Relaxed crystal structures

TmN (Fm-3m), relaxed in r2SCAN:
{"group": "Fm-3m", "cell": {"a": 4.783}, "sites": [["Tm", "4a", 0, 0, 0], ["N", "4b", 0.5, 0.5, 0.5]]}
